Relaxed structures: C2/c BiVO4(11-1) on C2/c BiO2(001)

2 cells of BiVO4(11-1) on 2 of BiO2(001), with [112] along [1-10]; the film is strained by +0.9% and −2.3% in the plane and +0.8% along its normal. The learned potential PET-MAD placed the film on the substrate, for up to three pairs of terminations. DFT then relaxed up to 6 Å on each side of the interface, with the rest of the substrate held and the rest of the film rigid, and the same atoms of each slab alone.

The interface (48 Bi, 128 O and 16 V atoms), relaxed in r2SCAN+rVV10:
192
Lattice="2.5826 6.1784 0 -7.7479 6.1784 0 0 0 53.76" pbc="T T F"
Bi -3.991 3.705 6.785
O -0.854 7.822 6.775
O -5.319 5.688 7.03
O 0.043 1.902 7.896
O -2.922 8.88 7.919
O -2.607 4.03 8.334
Bi -6.403 6.534 8.492
Bi -1.598 6.889 8.458
O -5.173 11.05 8.89
Bi -1.191 2.878 9.424
O -0.321 4.733 9.541
O 0.266 7.289 9.475
O -4.786 7.506 9.516
Bi -3.929 9.444 9.65
O -5.364 5.013 9.828
O -2.342 8.175 10.433
O 0.316 1.708 10.492
Bi 1.123 5.638 10.845
Bi -3.867 5.787 11.137
O -2.287 3.333 11.294
O -4.922 9.628 11.482
O -0.554 6.439 12.091
O -5.553 6.511 12.235
Bi -1.238 8.394 12.25
Bi -6.492 8.37 12.319
O -4.67 4.12 12.442
O 0.368 4.054 12.383
O -0.334 1.045 13.072
O -2.917 7.223 13.072
Bi -1.22 4.858 13.617
Bi -3.802 11.037 13.617
O -2.917 2.493 14.163
O -5.499 8.671 14.163
O -4.727 5.611 14.822
O 0.438 5.611 14.822
Bi -1.291 1.327 14.936
Bi -3.874 7.506 14.936
O -0.438 3.222 15.051
O -3.021 9.401 15.051
O -7.414 6.34 15.709
O -2.249 6.34 15.709
Bi -3.946 3.975 16.255
Bi 1.22 3.975 16.255
O -4.831 7.788 16.8
O 0.334 7.788 16.8
O -5.603 4.727 17.459
O -0.438 4.727 17.459
Bi -6.457 6.622 17.573
Bi -1.291 6.622 17.573
O 0.438 2.339 17.688
O -2.144 8.518 17.688
O -2.917 5.457 18.346
O 2.249 5.457 18.346
Bi -1.22 3.091 18.892
Bi -3.802 9.27 18.892
O -5.499 6.904 19.438
O -0.334 6.904 19.438
O -4.727 3.844 20.096
O 0.438 3.844 20.096
Bi -3.874 5.739 20.21
Bi 1.291 5.739 20.21
O -0.438 1.456 20.325
O -3.021 7.634 20.325
O -2.249 4.574 20.983
O -4.831 10.752 20.983
Bi -6.528 8.387 21.529
Bi -1.363 8.387 21.529
O -4.831 6.021 22.075
O 0.334 6.021 22.075
O -3.045 9.111 22.723
O -0.352 3.041 22.752
Bi -1.285 4.869 22.834
Bi -3.907 11.017 22.896
O -7.211 6.79 22.998
O -2.134 6.769 22.967
O -2.816 3.573 23.706
O -5.429 9.879 23.846
Bi -3.884 7.396 24.044
Bi -1.187 1.392 24.2
O -5.384 5.105 24.657
O -0.289 5.361 24.652
O -2.881 5.725 25.425
O 0.244 2.36 25.536
Bi -3.925 3.832 25.515
O 2.291 6.016 25.564
O -2.608 8.303 25.55
Bi 1.252 4.208 25.673
O -0.061 8.244 26.146
Bi -1.277 6.583 26.488
Bi -6.367 6.937 26.713
O -5.387 9.363 27.039
O 0.02 5.135 27.239
O -4.539 4.326 27.385
O -2.503 6.779 28.075
O -7.45 6.652 28.358
Bi -3.582 8.854 28.407
O -4.921 7.244 29.312
Bi 1.421 5.424 29.42
O 0.003 7.111 29.398
Bi -3.548 5.205 29.511
O -1.793 9.115 29.834
O 0.869 2.88 29.891
O -4.315 10.09 30.116
O -1.772 3.942 30.205
V -6.301 7.657 30.43
V -1.071 7.723 30.55
O -2.432 6.678 30.85
O 0.033 0.441 30.888
O -4.975 5.338 31.404
O 0.159 5.34 31.501
V -1.105 4.192 31.745
V -3.66 10.361 31.703
O -5.562 7.987 31.975
O -0.311 8.065 32.051
O -2.933 9.026 32.474
O -0.37 2.839 32.556
O -4.941 10.836 32.728
O -2.407 4.705 32.761
Bi -3.741 6.779 32.928
Bi 1.493 6.777 32.892
Bi -3.655 3.162 34.106
Bi -6.3 9.339 34.05
O -5.009 5.209 34.217
O 0.148 5.182 34.249
O -6.985 7.093 34.481
O -1.828 7.087 34.467
O -1.823 1.818 34.861
O -4.406 7.996 34.861
V -6.271 5.75 35.269
V -1.106 5.75 35.269
O -2.367 4.621 35.539
O -4.95 10.8 35.539
O 0.135 3.273 36.147
O -2.447 9.451 36.147
V -1.119 2.139 36.416
V -3.701 8.317 36.416
O -5.563 6.071 36.822
O -0.398 6.071 36.822
O -0.391 0.794 37.221
O -2.973 6.973 37.221
O -2.358 2.684 37.469
O -4.941 8.862 37.469
Bi -3.699 4.746 37.611
Bi 1.466 4.746 37.611
Bi -6.271 7.303 38.781
Bi -1.106 7.303 38.781
O 0.13 3.188 38.925
O -2.452 9.367 38.925
O -1.832 5.079 39.177
O -4.414 11.257 39.177
O -4.407 5.977 39.572
O 0.758 5.977 39.572
V -1.107 3.731 39.98
V -3.69 9.909 39.98
O -2.368 2.602 40.25
O -4.951 8.781 40.25
O 0.134 1.254 40.858
O -2.449 7.432 40.858
V -3.703 6.298 41.126
V 1.462 6.298 41.126
O -0.399 4.052 41.532
O -2.982 10.23 41.532
O -2.975 4.954 41.932
O -5.557 11.132 41.932
O -4.959 6.857 42.147
O 0.206 6.857 42.147
Bi -6.274 8.934 42.31
Bi -1.109 8.934 42.31
Bi -6.251 5.257 43.508
Bi -1.085 5.257 43.508
O 0.037 1.154 43.6
O -2.545 7.332 43.6
O -1.852 3.106 43.877
O -4.434 9.284 43.877
O -4.43 4.094 44.365
O 0.735 4.094 44.365
V -1.149 1.727 44.651
V -3.732 7.905 44.651
O -5.148 6.864 44.941
O 0.017 6.864 44.941
O -2.197 5.368 45.63
O -4.779 11.547 45.63
V -3.623 4.339 45.914
V 1.543 4.339 45.914
O -0.391 1.905 46.138
O -2.973 8.083 46.138
O -3.068 2.898 46.604
O -5.65 9.076 46.604
Bi -6.257 6.934 46.791
Bi -1.092 6.934 46.791
O -4.59 5.135 46.997
O 0.575 5.135 46.997

The strained slab of C2/c BiVO4(11-1) alone (16 Bi, 64 O and 16 V atoms), relaxed in r2SCAN+rVV10:
96
Lattice="2.5826 6.1784 0 -7.7479 6.1784 0 0 0 30.72" pbc="T T F"
O -5.37 6.917 6.568
O -0.205 6.917 6.568
Bi -3.693 5.111 6.773
Bi 1.472 5.111 6.773
O 0.85 2.972 6.969
O -1.733 9.151 6.969
O -1.824 3.957 7.413
O -4.407 10.136 7.413
V -6.345 7.705 7.653
V -1.18 7.705 7.652
O -0.026 0.496 7.927
O -2.609 6.674 7.927
O -4.808 5.177 8.61
O 0.357 5.177 8.609
V -1.065 4.137 8.905
V -3.648 10.315 8.905
O -5.534 7.932 9.202
O -0.369 7.932 9.202
O -0.366 2.757 9.679
O -2.949 8.936 9.679
O -2.26 4.707 9.953
O -4.842 10.886 9.953
Bi -3.724 6.782 10.056
Bi 1.441 6.782 10.056
Bi -3.688 3.121 11.254
Bi -6.27 9.299 11.254
O -5.016 5.186 11.393
O 0.15 5.186 11.393
O -6.984 7.105 11.677
O -1.819 7.105 11.677
O -1.824 1.805 12.021
O -4.407 7.983 12.021
V -6.272 5.737 12.429
V -1.107 5.737 12.429
O -2.368 4.608 12.699
O -4.95 10.787 12.699
O 0.135 3.26 13.307
O -2.448 9.438 13.307
V -1.119 2.126 13.576
V -3.702 8.304 13.576
O -5.563 6.058 13.982
O -0.398 6.058 13.982
O -0.391 0.781 14.381
O -2.974 6.96 14.381
O -2.359 2.671 14.629
O -4.942 8.849 14.629
Bi -3.7 4.733 14.771
Bi 1.466 4.733 14.771
Bi -6.271 7.29 15.941
Bi -1.106 7.29 15.941
O 0.13 3.175 16.085
O -2.453 9.354 16.085
O -1.832 5.066 16.337
O -4.415 11.244 16.337
O -4.408 5.964 16.732
O 0.757 5.964 16.732
V -1.108 3.718 17.14
V -3.691 9.896 17.14
O -2.369 2.589 17.41
O -4.952 8.768 17.41
O 0.133 1.241 18.018
O -2.45 7.419 18.018
V -3.703 6.285 18.286
V 1.462 6.285 18.286
O -0.4 4.039 18.692
O -2.982 10.217 18.692
O -2.975 4.941 19.092
O -5.558 11.119 19.092
O -4.96 6.844 19.307
O 0.205 6.844 19.307
Bi -6.274 8.921 19.47
Bi -1.109 8.921 19.47
Bi -6.251 5.244 20.668
Bi -1.086 5.244 20.668
O 0.037 1.141 20.761
O -2.546 7.319 20.761
O -1.852 3.093 21.037
O -4.435 9.271 21.037
O -4.431 4.081 21.525
O 0.735 4.081 21.525
V -1.15 1.714 21.811
V -3.732 7.892 21.811
O -5.149 6.851 22.101
O 0.016 6.851 22.101
O -2.197 5.355 22.79
O -4.78 11.534 22.79
V -3.623 4.326 23.074
V 1.542 4.326 23.074
O -0.391 1.892 23.298
O -2.974 8.07 23.298
O -3.068 2.885 23.765
O -5.651 9.063 23.765
Bi -6.258 6.921 23.951
Bi -1.093 6.921 23.951
O -4.591 5.122 24.157
O 0.574 5.122 24.157

The interface (48 Bi, 128 O and 16 V atoms), relaxed in r2SCAN+rVV10:
192
Lattice="2.5826 6.1784 0 -7.7479 6.1784 0 0 0 56" pbc="T T F"
O -1.823 5.273 6.942
O -1.395 6.425 7.399
Bi -3.675 3.789 7.787
O -4.876 5.429 7.884
O -2.412 8.668 8.938
Bi -6.247 6.132 9.266
O -4.947 10.47 9.424
O -2.603 4.229 9.581
Bi -1.575 6.693 9.698
O 0.47 7.387 10.152
O -4.502 7.222 10.378
Bi -3.833 9.188 10.55
O -0.208 4.819 10.598
Bi -1.305 3.049 10.784
O -5.412 4.881 10.81
O 0.299 1.854 11.443
O -2.209 8.129 11.519
Bi 1.234 5.644 11.975
Bi -3.935 5.74 12.114
O -4.935 9.534 12.36
O -2.296 3.38 12.541
O -0.462 6.48 13.062
O -5.621 6.481 13.169
Bi -6.463 8.384 13.339
O 0.412 4.113 13.388
Bi -1.305 8.377 13.398
O -4.74 4.094 13.462
O -0.334 1.045 14.116
O -2.917 7.223 14.116
Bi -1.22 4.858 14.662
Bi -3.802 11.037 14.662
O -2.917 2.493 15.207
O -5.499 8.671 15.207
O -4.727 5.611 15.866
O 0.438 5.611 15.866
Bi -1.291 1.327 15.98
Bi -3.874 7.506 15.98
O -0.438 3.222 16.095
O -3.021 9.401 16.095
O -7.414 6.34 16.753
O -2.249 6.34 16.753
Bi -3.946 3.975 17.299
Bi 1.22 3.975 17.299
O -4.831 7.788 17.844
O 0.334 7.788 17.844
O -5.603 4.727 18.503
O -0.438 4.727 18.503
Bi -6.457 6.622 18.617
Bi -1.291 6.622 18.617
O 0.438 2.339 18.732
O -2.144 8.518 18.732
O -2.917 5.457 19.39
O 2.249 5.457 19.39
Bi -1.22 3.091 19.936
Bi -3.802 9.27 19.936
O -5.499 6.904 20.482
O -0.334 6.904 20.482
O -4.727 3.844 21.14
O 0.438 3.844 21.14
Bi -3.874 5.739 21.255
Bi 1.291 5.739 21.255
O -0.438 1.456 21.369
O -3.021 7.634 21.369
O -2.249 4.574 22.027
O -4.831 10.752 22.027
Bi -6.528 8.387 22.573
Bi -1.363 8.387 22.573
O -4.831 6.021 23.119
O 0.334 6.021 23.119
O -3.028 9.14 23.746
O -0.401 2.977 23.806
Bi -1.28 4.862 23.894
Bi -3.851 11.04 23.87
O -2.156 6.739 24.003
O -7.263 6.773 24.086
O -5.524 9.896 24.545
O -2.864 3.718 24.727
Bi -3.848 7.459 25.178
Bi -1.158 1.393 25.329
O -5.486 5.106 25.735
O -0.329 5.147 25.794
O -2.228 8.278 26.314
Bi 1.356 3.978 26.377
O 0.319 2.235 26.625
Bi -3.84 3.984 26.599
O -3.106 5.933 26.74
O 2.13 5.874 26.736
O -4.781 9.107 27.175
O -2.6 2.609 27.501
Bi -1.36 6.981 27.774
Bi -6.262 6.236 27.939
O -5.04 4.372 28.317
O -2.705 7.736 29.188
Bi -4.092 9.294 29.227
O -4.843 11.238 29.248
O -5.692 8.067 29.697
O -3.438 9.414 31.269
O -0.771 3.162 31.46
Bi -6.926 7.562 31.58
Bi -1.686 7.436 31.678
O -2.361 5.354 31.846
O -5.04 11.474 32.07
O -5.09 6.284 32.307
O 0.166 6.302 32.306
V -1.779 3.922 32.554
V -4.416 10.072 32.6
O -3.188 2.902 32.846
O -5.808 9.008 32.803
O -2.967 7.66 33.429
O -0.403 1.442 33.589
V -4.33 6.543 33.775
V 0.865 6.519 33.832
O -0.993 4.189 34.103
O -3.607 10.309 34.112
O -3.593 5.183 34.557
O 1.57 5.158 34.65
O -5.54 7.083 34.837
O -0.409 7.075 34.841
Bi 0.766 2.975 34.994
Bi -1.746 9.159 34.966
Bi -1.761 5.537 36.142
Bi -4.34 11.686 36.158
O -0.482 1.387 36.318
O -3.074 7.573 36.283
O -2.465 3.284 36.553
O -5.054 9.472 36.589
O -5.052 4.18 36.929
O 0.113 4.18 36.929
V -1.752 1.934 37.337
V -4.335 8.112 37.337
O -5.596 6.984 37.607
O -0.431 6.984 37.607
O -3.093 5.635 38.215
O 2.072 5.635 38.215
V -4.347 4.501 38.483
V 0.818 4.501 38.483
O -1.044 2.255 38.889
O -3.626 8.433 38.889
O -3.619 3.157 39.289
O -6.202 9.335 39.289
O -5.587 5.046 39.537
O -0.422 5.046 39.537
Bi -6.928 7.109 39.679
Bi -1.762 7.109 39.679
Bi -1.752 3.487 40.848
Bi -4.334 9.665 40.848
O -3.098 5.551 40.993
O 2.067 5.551 40.993
O -5.06 7.441 41.244
O 0.105 7.441 41.244
O 0.112 2.161 41.639
O -2.471 8.34 41.639
V -4.336 6.093 42.047
V 0.829 6.093 42.047
O -5.597 4.965 42.317
O -0.432 4.965 42.317
O -3.095 3.616 42.925
O -5.678 9.795 42.925
V 0.816 2.482 43.194
V -1.766 8.661 43.194
O -3.628 6.414 43.6
O 1.538 6.414 43.6
O -6.203 7.316 43.999
O -1.038 7.316 43.999
O -0.44 3.041 44.215
O -3.023 9.219 44.215
Bi -1.755 5.118 44.378
Bi -4.337 11.296 44.378
Bi -1.731 1.441 45.576
Bi -4.314 7.62 45.576
O -3.192 3.517 45.668
O -5.774 9.695 45.668
O -5.08 5.468 45.945
O 0.085 5.468 45.945
O 0.089 0.278 46.433
O -2.493 6.456 46.433
V -4.378 4.089 46.718
V 0.787 4.089 46.718
O -0.629 3.048 47.009
O -3.212 9.226 47.009
O -5.425 7.731 47.698
O -0.26 7.731 47.698
V -6.851 6.702 47.981
V -1.686 6.702 47.981
O -3.619 4.267 48.206
O 1.546 4.267 48.206
O -6.296 5.26 48.672
O -1.131 5.26 48.672
Bi -1.738 3.118 48.858
Bi -4.321 9.297 48.858
O -0.071 1.319 49.065
O -2.654 7.497 49.065
